Relaxed structures from a DFT study of gaseous Zr(MeCp)2(OMe); name: methoxobis(methylcyclopentadienyl)zirconium

They can include metastable forms and fragments. An ion may have rearranged or come apart. Learned potentials proposed many of the starting structures.

The neutral form of Zr(MeCp)2(OMe) (13 C, 17 H, 1 O and 1 Zr atoms, doublet), relaxed in ωB97X-D3(BJ):
32
pbc="F F F"
Zr 0.109 -0.237 -0.459
C 2.412 0.69 -0.972
C 2.45 0.318 0.393
C 2.7 1.225 1.565
C 2.266 -1.093 0.453
C 2.133 -1.582 -0.873
C 2.204 -0.477 -1.763
H 2.519 1.705 -1.355
H 2.207 0.847 2.474
H 2.332 2.245 1.376
H 3.78 1.298 1.777
H 2.257 -1.691 1.365
H 1.952 -2.619 -1.154
H 2.164 -0.518 -2.851
C -0.813 1.553 0.992
C -1.947 0.792 0.584
C -2.831 -0.027 1.482
C -2.078 0.942 -0.815
C -1.042 1.797 -1.288
C -0.275 2.191 -0.16
H -0.461 1.667 2.017
H -2.252 -0.488 2.298
H -3.328 -0.832 0.923
H -3.613 0.602 1.938
H -2.828 0.447 -1.433
H -0.898 2.13 -2.316
H 0.58 2.865 -0.175
C -1.969 -2.773 -0.809
O -0.894 -1.907 -0.652
H -1.742 -3.558 -1.554
H -2.216 -3.275 0.145
H -2.877 -2.239 -1.154

The cation of Zr(MeCp)2(OMe) (13 C, 17 H, 1 O and 1 Zr atoms, charge +1, singlet), relaxed in ωB97X-D3(BJ):
32
pbc="F F F"
Zr 0.197 -0.228 0.17
C -1.649 -1.123 1.538
C -1.935 -1.516 0.21
C -3.117 -1.097 -0.614
C -0.889 -2.405 -0.195
C -0.008 -2.601 0.901
C -0.451 -1.781 1.964
H -2.247 -0.43 2.133
H -3.907 -1.861 -0.546
H -2.855 -0.984 -1.676
H -3.536 -0.147 -0.253
H -0.822 -2.902 -1.166
H 0.868 -3.249 0.91
H 0.007 -1.704 2.952
C 2.166 0.235 -1.241
C 2.133 1.286 -0.292
C 1.929 2.744 -0.58
C 2.33 0.693 0.989
C 2.548 -0.704 0.819
C 2.427 -0.994 -0.559
H 2.039 0.356 -2.319
H 1.351 2.888 -1.504
H 2.904 3.238 -0.711
H 1.405 3.249 0.244
H 2.363 1.234 1.938
H 2.761 -1.419 1.614
H 2.548 -1.973 -1.026
C -1.747 2.281 -0.753
O -0.856 1.25 -0.389
H -1.209 3.238 -0.835
H -2.207 2.045 -1.725
H -2.542 2.379 0.003

The anion of Zr(MeCp)2(OMe) (13 C, 17 H, 1 O and 1 Zr atoms, charge -1, singlet), relaxed in ωB97X-D3(BJ):
32
pbc="F F F"
Zr 0.156 -0.299 -0.387
C 2.45 0.681 -1.064
C 2.56 0.414 0.314
C 2.835 1.42 1.397
C 2.337 -0.978 0.522
C 2.119 -1.566 -0.772
C 2.167 -0.528 -1.766
H 2.51 1.675 -1.513
H 2.057 1.378 2.178
H 2.859 2.445 0.995
H 3.809 1.229 1.881
H 2.446 -1.499 1.473
H 1.905 -2.618 -0.963
H 2.122 -0.647 -2.847
C -0.833 1.353 1.153
C -1.986 0.692 0.628
C -2.897 -0.211 1.412
C -2.057 0.947 -0.755
C -0.964 1.775 -1.145
C -0.221 2.043 0.049
H -0.584 1.451 2.209
H -2.346 -1.096 1.774
H -3.735 -0.566 0.792
H -3.318 0.309 2.29
H -2.79 0.505 -1.433
H -0.802 2.208 -2.131
H 0.647 2.698 0.117
C -2.11 -2.652 -0.885
O -0.931 -1.985 -0.654
H -1.997 -3.429 -1.674
H -2.481 -3.173 0.026
H -2.927 -1.976 -1.222
